Relaxed structures from a DFT study of Tl on B's site at the coherent twin boundary on (111) in BN (F-43m)

They can include metastable forms and reference structures, such as a clean host or a free molecule. Learned potentials proposed many of the starting structures, and made any amorphous part.

A guest at one site (B191N192Tl), relaxed in r2SCAN:
384
Lattice="7.6573 -4.4209 0 0 8.8419 0 0 0 33.382" pbc="T T T"
N 3.817 -2.203 1.502
N 6.379 -2.211 1.511
N 0 0 1.52
N 2.553 0.003 1.511
N 5.105 0 1.516
N 1.279 2.21 1.511
N 3.841 2.217 1.502
N 6.383 2.208 1.511
N 0 4.407 1.502
N 2.553 4.421 1.516
N 5.105 4.424 1.511
N 1.274 6.629 1.511
B 5.085 -2.936 2.013
B 1.277 -0.737 2.037
B 3.824 -0.732 2.032
B 6.38 -0.744 2.032
B 0 1.474 2.037
B 2.573 1.485 2.013
B 5.112 1.476 2.032
B 1.278 3.677 2.032
B 3.834 3.689 2.032
B 6.381 3.684 2.037
B 0 5.871 2.013
B 2.546 5.896 2.032
N 5.062 -2.922 3.548
N 2.596 1.498 3.548
N 0 5.845 3.548
N 1.28 -0.739 3.606
N 3.822 -0.726 3.6
N 6.375 -0.749 3.6
N 0 1.478 3.606
N 5.118 1.474 3.6
N 1.283 3.672 3.6
N 3.836 3.695 3.6
N 6.378 3.682 3.606
N 2.54 5.895 3.6
B 6.311 -3.644 4.079
B 2.547 -1.471 4.128
B 5.083 -1.46 4.117
B 3.852 0.749 4.117
B 6.381 0.711 4.117
B 1.347 0.777 4.079
B 0 2.941 4.128
B 2.575 2.961 4.117
B 5.11 2.95 4.128
B 1.277 5.132 4.117
B 3.806 5.17 4.117
B 0 7.287 4.079
N 6.069 -3.504 5.568
N 1.589 0.917 5.568
N 0 7.007 5.568
N 2.538 -1.465 5.697
N 5.056 -1.427 5.702
N 6.365 0.671 5.702
N 3.894 0.756 5.702
N 0 2.93 5.697
N 2.602 2.994 5.702
N 5.12 2.956 5.697
N 1.293 5.092 5.702
N 3.764 5.177 5.702
B 3.802 -2.195 6.23
B 6.307 -2.157 6.207
Tl 0 0 6.246
B 2.636 0.038 6.207
B 5.105 0 6.227
B 6.372 2.119 6.207
B 3.856 2.226 6.23
B 1.351 2.264 6.207
B 0 4.39 6.23
B 2.553 4.421 6.227
B 5.022 4.459 6.207
B 1.286 6.54 6.207
N 3.82 -2.206 7.805
N 6.373 -2.215 7.81
N 2.553 0.009 7.81
N 5.105 0 7.808
N 1.285 2.206 7.81
N 3.838 2.215 7.805
N 6.389 2.206 7.81
N 0 4.411 7.805
N 2.553 4.421 7.808
N 5.105 4.43 7.81
N 1.269 6.626 7.81
N 0 0 8.197
B 5.099 -2.944 8.34
B 3.829 -0.733 8.337
B 6.378 -0.739 8.337
B 2.559 1.477 8.34
B 5.108 1.471 8.337
B 1.28 3.682 8.337
B 3.829 3.688 8.337
B 0 5.887 8.34
B 2.55 5.892 8.337
B 1.296 -0.748 8.436
B 0 1.496 8.436
B 6.362 3.673 8.436
N 5.107 -2.948 9.925
N 3.833 -0.738 9.921
N 6.38 -0.733 9.921
N 2.551 1.473 9.925
N 5.102 1.47 9.921
N 1.278 3.688 9.921
N 3.825 3.683 9.921
N 0 5.896 9.925
N 2.556 5.891 9.921
N 1.309 -0.756 9.988
N 0 1.511 9.988
N 6.349 3.665 9.988
B 3.831 -2.212 10.445
B 5.105 0 10.444
B 3.827 2.209 10.445
B 0 4.423 10.445
B 2.553 4.421 10.444
B 6.376 -2.198 10.469
B 0 0 10.487
B 2.567 -0.002 10.469
B 1.282 2.223 10.469
B 6.373 2.199 10.469
B 5.091 4.419 10.469
B 1.285 6.62 10.469
N 3.827 -2.21 12.011
N 6.375 -2.206 12.023
N 0 0 12.03
N 2.56 0.003 12.023
N 5.105 0 12.01
N 1.283 2.215 12.023
N 3.831 2.211 12.011
N 6.38 2.202 12.023
N 0 4.419 12.011
N 2.553 4.421 12.01
N 5.097 4.424 12.023
N 1.277 6.623 12.023
B 6.377 -3.682 12.541
B 2.554 -1.475 12.537
B 5.102 -1.472 12.536
B 1.281 0.739 12.541
B 3.833 0.739 12.536
B 6.381 0.732 12.536
B 0 2.949 12.537
B 2.556 2.949 12.536
B 5.103 2.946 12.537
B 1.277 5.153 12.536
B 3.825 5.159 12.536
B 0 7.362 12.541
N 6.38 -3.683 14.098
N 2.553 -1.474 14.096
N 5.103 -1.473 14.096
N 1.278 0.738 14.098
N 3.831 0.738 14.096
N 6.382 0.734 14.096
N 0 2.947 14.096
N 2.555 2.948 14.096
N 5.105 2.947 14.096
N 1.276 5.155 14.096
N 3.827 5.159 14.096
N 0 7.366 14.098
B 5.103 -2.946 14.615
B 1.277 -0.737 14.615
B 3.829 -0.736 14.615
B 6.381 -0.738 14.615
B 0 1.474 14.615
B 2.555 1.475 14.615
B 5.106 1.473 14.615
B 1.277 3.683 14.615
B 3.829 3.685 14.615
B 6.381 3.684 14.615
B 0 5.892 14.615
B 2.552 5.894 14.615
N 5.104 -2.947 16.174
N 1.277 -0.737 16.174
N 3.829 -0.737 16.174
N 6.381 -0.738 16.174
N 0 1.474 16.174
N 2.553 1.474 16.174
N 5.106 1.473 16.174
N 1.277 3.683 16.174
N 3.829 3.684 16.174
N 6.381 3.684 16.174
N 0 5.894 16.174
N 2.552 5.894 16.174
B 3.828 -2.21 16.693
B 6.381 -2.211 16.693
B 0 0 16.693
B 2.553 0 16.693
B 5.105 0 16.693
B 1.277 2.21 16.693
B 3.829 2.211 16.693
B 6.382 2.21 16.693
B 0 4.42 16.693
B 2.553 4.421 16.693
B 5.105 4.421 16.693
B 1.276 6.631 16.693
N 3.829 -2.211 18.252
N 6.381 -2.211 18.252
N 0 0 18.252
N 2.553 0 18.252
N 5.105 0 18.252
N 1.277 2.21 18.252
N 3.829 2.21 18.252
N 6.381 2.21 18.252
N 0 4.421 18.252
N 2.553 4.421 18.252
N 5.105 4.421 18.252
N 1.276 6.631 18.252
B 6.381 -3.684 18.771
B 2.553 -1.474 18.771
B 5.105 -1.474 18.771
B 1.277 0.737 18.771
B 3.829 0.737 18.771
B 6.381 0.737 18.771
B 0 2.947 18.771
B 2.553 2.947 18.771
B 5.105 2.947 18.771
B 1.276 5.158 18.771
B 3.829 5.158 18.771
B 0 7.368 18.771
N 6.381 -3.684 20.33
N 2.553 -1.474 20.33
N 5.105 -1.474 20.33
N 1.277 0.737 20.33
N 3.829 0.737 20.33
N 6.381 0.737 20.33
N 0 2.947 20.33
N 2.553 2.947 20.33
N 5.105 2.947 20.33
N 1.277 5.158 20.33
N 3.829 5.158 20.33
N 0 7.368 20.33
B 5.105 -2.947 20.848
B 1.277 -0.737 20.848
B 3.829 -0.737 20.848
B 6.381 -0.737 20.848
B 0 1.473 20.848
B 2.553 1.474 20.848
B 5.105 1.474 20.848
B 1.277 3.684 20.848
B 3.829 3.684 20.848
B 6.381 3.684 20.848
B 0 5.894 20.848
B 2.553 5.894 20.848
N 5.105 -2.947 22.407
N 1.277 -0.737 22.407
N 3.829 -0.737 22.407
N 6.381 -0.737 22.407
N 0 1.474 22.407
N 2.553 1.474 22.407
N 5.105 1.474 22.407
N 1.277 3.684 22.407
N 3.829 3.684 22.407
N 6.381 3.684 22.407
N 0 5.894 22.407
N 2.553 5.894 22.407
B 3.829 -2.211 22.926
B 6.381 -2.211 22.926
B 0 0 22.926
B 2.553 0 22.926
B 5.105 0 22.926
B 1.277 2.21 22.926
B 3.829 2.21 22.926
B 6.381 2.21 22.926
B 0 4.421 22.926
B 2.553 4.421 22.926
B 5.105 4.421 22.926
B 1.277 6.631 22.926
N 3.829 -2.211 24.485
N 6.381 -2.211 24.484
N 0 0 24.484
N 2.553 0 24.484
N 5.105 0 24.485
N 1.277 2.21 24.484
N 3.829 2.21 24.485
N 6.381 2.21 24.484
N 0 4.421 24.485
N 2.553 4.421 24.485
N 5.105 4.421 24.484
N 1.277 6.631 24.484
B 6.381 -3.684 25.008
B 2.553 -1.474 25.008
B 5.105 -1.474 25.008
B 1.277 0.737 25.008
B 3.829 0.737 25.008
B 6.381 0.737 25.008
B 0 2.947 25.008
B 2.553 2.947 25.008
B 5.105 2.947 25.008
B 1.277 5.158 25.008
B 3.829 5.158 25.008
B 0 7.368 25.008
N 6.381 -3.684 26.579
N 2.553 -1.474 26.579
N 5.105 -1.474 26.579
N 1.277 0.737 26.579
N 3.829 0.737 26.579
N 6.381 0.737 26.579
N 0 2.947 26.579
N 2.553 2.947 26.579
N 5.105 2.947 26.579
N 1.277 5.158 26.579
N 3.829 5.158 26.579
N 0 7.368 26.579
B 3.829 -2.211 27.101
B 6.381 -2.211 27.101
B 0 0 27.1
B 2.553 0 27.101
B 5.105 0 27.101
B 1.277 2.21 27.101
B 3.829 2.21 27.101
B 6.381 2.21 27.101
B 0 4.421 27.101
B 2.553 4.421 27.101
B 5.105 4.421 27.101
B 1.276 6.631 27.101
N 3.829 -2.211 28.659
N 6.381 -2.211 28.659
N 0 0 28.658
N 2.553 0 28.659
N 5.105 0 28.659
N 1.277 2.21 28.659
N 3.829 2.21 28.659
N 6.381 2.21 28.659
N 0 4.421 28.659
N 2.553 4.421 28.659
N 5.105 4.421 28.659
N 1.276 6.631 28.659
B 5.105 -2.947 29.178
B 1.276 -0.737 29.177
B 3.829 -0.737 29.178
B 6.381 -0.737 29.178
B 0 1.473 29.177
B 2.553 1.474 29.178
B 5.105 1.473 29.178
B 1.277 3.684 29.178
B 3.829 3.684 29.178
B 6.382 3.684 29.177
B 0 5.895 29.178
B 2.553 5.894 29.178
N 5.105 -2.947 30.738
N 1.276 -0.737 30.736
N 3.829 -0.737 30.737
N 6.381 -0.737 30.737
N 0 1.473 30.736
N 2.553 1.474 30.738
N 5.105 1.474 30.737
N 1.277 3.684 30.737
N 3.829 3.684 30.737
N 6.382 3.684 30.736
N 0 5.895 30.738
N 2.553 5.895 30.737
B 6.382 -3.684 31.256
B 2.552 -1.473 31.254
B 5.105 -1.473 31.256
B 1.276 0.737 31.256
B 3.829 0.737 31.256
B 6.381 0.736 31.256
B 0 2.946 31.254
B 2.553 2.948 31.256
B 5.106 2.948 31.254
B 1.277 5.157 31.256
B 3.829 5.158 31.256
B 0 7.369 31.256
N 6.382 -3.684 32.816
N 2.55 -1.472 32.811
N 5.104 -1.473 32.815
N 1.276 0.736 32.816
N 3.83 0.737 32.815
N 6.381 0.736 32.815
N 0 2.944 32.811
N 2.554 2.948 32.815
N 5.108 2.949 32.811
N 1.277 5.157 32.815
N 3.828 5.158 32.815
N 0 7.369 32.816
B 3.823 -2.207 33.33
B 6.381 -2.211 33.333
B 0 0 33.337
B 2.552 0 33.333
B 5.105 0 33.335
B 1.276 2.21 33.333
B 3.835 2.214 33.33
B 6.382 2.211 33.333
B 0 4.414 33.33
B 2.553 4.421 33.335
B 5.106 4.421 33.333
B 1.276 6.632 33.333

A guest at one site (B191N192Tl), relaxed in r2SCAN:
384
Lattice="7.6573 -4.4209 0 0 8.8419 0 0 0 33.382" pbc="T T T"
N 3.828 -2.211 1.529
N 6.381 -2.211 1.529
N 0 0 1.53
N 2.552 0 1.53
N 5.104 0 1.529
N 1.276 2.21 1.53
N 3.828 2.21 1.529
N 6.38 2.21 1.529
N 0 4.421 1.529
N 2.552 4.421 1.529
N 5.104 4.421 1.529
N 1.276 6.632 1.529
B 5.105 -2.948 2.048
B 1.276 -0.737 2.049
B 3.828 -0.737 2.048
B 6.381 -0.737 2.048
B 0 1.473 2.049
B 2.552 1.473 2.049
B 5.104 1.473 2.048
B 1.276 3.684 2.048
B 3.828 3.684 2.048
B 6.381 3.684 2.048
B 0 5.895 2.048
B 2.552 5.895 2.048
N 5.105 -2.948 3.606
N 1.276 -0.737 3.608
N 3.828 -0.737 3.608
N 6.381 -0.737 3.606
N 0 1.473 3.608
N 2.552 1.473 3.608
N 5.104 1.473 3.606
N 1.276 3.684 3.608
N 3.828 3.683 3.606
N 6.38 3.684 3.608
N 0 5.895 3.606
N 2.552 5.895 3.606
B 6.381 -3.684 4.127
B 2.552 -1.473 4.127
B 5.105 -1.474 4.125
B 1.276 0.737 4.128
B 3.828 0.737 4.127
B 6.381 0.737 4.123
B 0 2.947 4.127
B 2.552 2.947 4.127
B 5.103 2.947 4.125
B 1.276 5.159 4.125
B 3.828 5.158 4.123
B 0 7.368 4.127
N 6.38 -3.685 5.687
N 2.552 -1.474 5.687
N 5.106 -1.475 5.684
N 1.276 0.737 5.689
N 3.828 0.736 5.687
N 6.381 0.737 5.678
N 0 2.947 5.687
N 2.552 2.947 5.687
N 5.103 2.946 5.684
N 7.656 2.947 5.687
N 1.276 5.159 5.684
N 3.828 5.158 5.678
B 6.381 -2.211 6.205
B -0.001 0 6.208
B 2.552 0 6.208
B 5.108 0 6.2
B 7.655 0.003 6.2
B 1.276 2.21 6.208
B 3.827 2.21 6.205
B 6.379 2.207 6.2
B 2.554 4.424 6.2
B 5.101 4.421 6.2
B 1.276 6.632 6.205
B 3.83 6.628 6.2
N 6.382 -2.212 7.768
N 2.555 -0.002 7.769
N 5.112 -0.001 7.755
N 7.654 0.007 7.755
N 1.276 2.214 7.769
N 3.826 2.209 7.768
N 6.376 2.204 7.755
N 2.555 4.428 7.755
N 5.097 4.419 7.755
N 7.654 4.419 7.769
N 1.276 6.633 7.768
N 3.833 6.625 7.755
B 7.656 -2.947 8.294
B 3.849 -0.749 8.271
B 6.387 -0.737 8.288
B 2.553 1.474 8.294
B 5.101 1.468 8.288
B 7.653 1.479 8.288
B 1.276 3.708 8.271
B 3.822 3.684 8.288
B 6.36 3.672 8.271
B 2.555 5.9 8.288
B 5.107 5.889 8.288
B 1.276 8.104 8.294
N 3.873 -0.763 9.817
N 1.276 3.736 9.817
N 6.336 3.658 9.817
N 7.653 -2.945 9.876
N 6.395 -0.736 9.868
N 2.555 1.476 9.876
N 5.098 1.461 9.868
N 7.649 1.485 9.868
N 3.814 3.685 9.868
N 2.56 5.906 9.868
N 5.111 5.882 9.868
N 1.276 8.101 9.876
B 6.386 -2.214 10.398
B 2.622 -0.041 10.351
B 5.128 -0.012 10.388
B 7.656 0.026 10.388
B 3.822 2.207 10.398
B 6.358 2.196 10.388
B 1.276 2.291 10.351
B 2.553 4.447 10.388
B 5.081 4.408 10.388
B 7.586 4.38 10.351
B 1.276 6.638 10.398
B 3.85 6.617 10.388
N 2.862 -0.179 11.839
N 1.276 2.569 11.839
N 7.346 4.242 11.839
N 6.395 -2.219 11.966
N 5.169 -0.019 11.972
N 7.641 0.065 11.972
N 3.814 2.202 11.966
N 6.332 2.164 11.972
N 5.04 4.402 11.972
N 2.568 4.486 11.972
N 1.276 6.647 11.966
N 3.877 6.585 11.972
B 5.131 -1.489 12.499
B 7.647 -1.383 12.476
Tl 1.276 0.737 12.528
B 3.911 0.7 12.476
B 6.381 0.737 12.498
B 5.078 2.932 12.499
B 7.583 2.894 12.476
B 2.561 3.038 12.476
B 6.297 5.121 12.476
B 1.276 5.188 12.499
B 3.828 5.158 12.498
B 2.626 7.315 12.476
N 2.559 -1.47 14.08
N 5.112 -1.478 14.075
N 3.829 0.728 14.08
N 6.381 0.737 14.08
N 5.096 2.943 14.075
N 0.007 2.952 14.08
N 2.545 2.952 14.08
N 7.649 2.951 14.08
N 6.38 5.149 14.08
N 1.276 5.167 14.075
N 3.828 5.158 14.08
N 1.276 0.737 14.481
B 3.834 -0.74 14.604
B 6.382 -0.736 14.604
B 5.104 1.472 14.604
B 7.655 1.474 14.604
B 1.276 3.69 14.604
B 3.827 3.685 14.604
B 6.375 3.681 14.604
B 2.554 5.895 14.604
B 5.104 5.893 14.604
B 7.637 -2.936 14.704
B 2.572 1.485 14.704
B 1.276 8.082 14.704
N 5.101 -2.945 16.176
N 7.622 -2.927 16.242
N 3.829 -0.737 16.176
N 6.377 -0.735 16.176
N 2.587 1.494 16.242
N 5.108 1.476 16.176
N 1.276 3.685 16.176
N 3.832 3.686 16.176
N 6.38 3.683 16.176
N 0 5.89 16.176
N 2.552 5.89 16.176
N 1.276 8.064 16.242
B 6.364 -2.201 16.727
B 2.561 -0.006 16.728
B 5.105 0.003 16.696
B 7.654 -0.001 16.696
B 1.276 2.221 16.728
B 3.845 2.22 16.727
B 6.383 2.209 16.696
B 2.554 4.42 16.696
B 5.104 4.424 16.696
B 7.647 4.415 16.728
B 1.276 6.612 16.727
B 3.826 6.63 16.696
N 6.369 -2.204 18.28
N 2.556 -0.002 18.278
N 5.103 0.002 18.263
N 7.656 -0.002 18.263
N 1.276 2.215 18.278
N 3.84 2.217 18.28
N 6.383 2.21 18.263
N 2.553 4.419 18.263
N 5.105 4.423 18.263
N 7.653 4.419 18.278
N 1.276 6.618 18.28
N 3.826 6.631 18.263
B 6.376 -3.682 18.792
B 5.099 -1.471 18.79
B 7.653 -1.471 18.792
B 1.276 0.737 18.792
B 3.833 0.739 18.792
B 6.381 0.737 18.782
B 7.656 2.942 18.792
B 2.556 2.95 18.792
B 5.11 2.95 18.79
B 1.276 5.152 18.79
B 3.828 5.158 18.782
B 2.552 7.363 18.792
N 6.379 -3.683 20.35
N 5.101 -1.472 20.349
N 7.655 -1.473 20.35
N 1.276 0.737 20.349
N 3.83 0.737 20.35
N 6.381 0.737 20.345
N 2.553 2.948 20.35
N 5.108 2.949 20.349
N 1.276 5.153 20.349
N 3.828 5.158 20.345
N -0.001 7.366 20.35
N 2.552 7.366 20.35
B 5.103 -2.946 20.867
B 7.656 -2.947 20.868
B 3.828 -0.737 20.869
B 6.379 -0.736 20.867
B 2.553 1.474 20.868
B 5.106 1.474 20.867
B 1.276 3.683 20.869
B 3.83 3.685 20.867
B 6.381 3.684 20.869
B -0.001 5.893 20.867
B 2.552 5.893 20.867
B 1.276 8.104 20.868
N 5.104 -2.947 22.426
N 1.276 -0.737 22.427
N 3.828 -0.737 22.427
N 6.38 -0.736 22.426
N -0.001 1.474 22.427
N 2.552 1.474 22.427
N 5.105 1.474 22.426
N 1.276 3.683 22.427
N 3.829 3.684 22.426
N 6.381 3.684 22.427
N -0.001 5.894 22.426
N 2.552 5.894 22.426
B 3.828 -2.211 22.945
B 6.38 -2.21 22.945
B 0 0 22.945
B 2.552 0 22.945
B 5.104 0 22.945
B 1.276 2.21 22.945
B 3.829 2.211 22.945
B 6.381 2.21 22.945
B -0.001 4.421 22.945
B 2.552 4.421 22.945
B 5.104 4.421 22.945
B 1.276 6.631 22.945
N 3.828 -2.211 24.504
N 6.38 -2.21 24.503
N 0 0 24.504
N 2.552 0 24.504
N 5.104 0 24.504
N 1.276 2.21 24.504
N 3.828 2.21 24.503
N 6.381 2.21 24.504
N -0.001 4.421 24.504
N 2.552 4.421 24.504
N 5.104 4.421 24.504
N 1.276 6.631 24.503
B 6.381 -3.684 25.027
B 2.552 -1.474 25.027
B 5.104 -1.474 25.027
B 1.276 0.737 25.027
B 3.828 0.737 25.027
B 6.381 0.737 25.027
B -0.001 2.947 25.027
B 2.552 2.947 25.027
B 5.104 2.947 25.027
B 1.276 5.158 25.027
B 3.828 5.158 25.027
B 0 7.368 25.027
N 6.381 -3.684 26.598
N 2.552 -1.474 26.598
N 5.104 -1.474 26.598
N 1.276 0.737 26.599
N 3.828 0.737 26.598
N 6.381 0.737 26.598
N -0.001 2.947 26.598
N 2.552 2.947 26.598
N 5.104 2.947 26.598
N 1.276 5.158 26.598
N 3.828 5.158 26.598
N 0 7.368 26.598
B 3.828 -2.211 27.12
B 6.381 -2.211 27.12
B -0.001 0 27.12
B 2.552 0 27.12
B 5.104 0 27.12
B 1.276 2.21 27.12
B 3.828 2.21 27.12
B 6.381 2.21 27.12
B -0.001 4.421 27.12
B 2.552 4.421 27.12
B 5.104 4.421 27.12
B 1.276 6.631 27.12
N 3.828 -2.211 28.678
N 6.381 -2.211 28.678
N -0.001 0 28.678
N 2.552 0 28.678
N 5.104 0 28.678
N 1.276 2.21 28.678
N 3.828 2.21 28.678
N 6.381 2.21 28.678
N -0.001 4.421 28.678
N 2.552 4.421 28.678
N 5.104 4.421 28.678
N 1.276 6.631 28.678
B 5.104 -2.947 29.197
B 1.276 -0.737 29.197
B 3.828 -0.737 29.197
B 6.381 -0.737 29.197
B -0.001 1.474 29.197
B 2.552 1.474 29.197
B 5.104 1.474 29.197
B 1.276 3.684 29.197
B 3.828 3.684 29.197
B 6.381 3.684 29.197
B -0.001 5.894 29.197
B 2.552 5.894 29.197
N 5.104 -2.947 30.756
N 1.276 -0.737 30.756
N 3.828 -0.737 30.756
N 6.381 -0.737 30.756
N 0 1.473 30.756
N 2.552 1.473 30.756
N 5.104 1.473 30.756
N 1.276 3.684 30.756
N 3.828 3.684 30.756
N 6.381 3.684 30.756
N -0.001 5.894 30.756
N 2.552 5.894 30.756
B 6.381 -3.684 31.275
B 2.552 -1.474 31.275
B 5.104 -1.474 31.275
B 1.276 0.737 31.275
B 3.828 0.737 31.275
B 6.381 0.737 31.275
B 0 2.947 31.275
B 2.552 2.947 31.275
B 5.104 2.947 31.275
B 1.276 5.158 31.275
B 3.828 5.158 31.275
B -0.001 7.368 31.275
N 6.381 -3.684 32.834
N 2.552 -1.474 32.834
N 5.104 -1.474 32.833
N 1.276 0.737 32.834
N 3.828 0.737 32.834
N 6.381 0.737 32.834
N 0 2.947 32.834
N 2.552 2.947 32.834
N 5.104 2.947 32.833
N 1.276 5.158 32.833
N 3.828 5.158 32.834
N -0.001 7.368 32.834
B 3.828 -2.211 33.352
B 6.381 -2.211 33.352
B -0.001 0 33.352
B 2.552 0 33.352
B 5.104 0 33.352
B 1.276 2.21 33.352
B 3.828 2.21 33.352
B 6.38 2.21 33.352
B 0 4.421 33.352
B 2.552 4.421 33.352
B 5.104 4.421 33.352
B 1.276 6.631 33.352
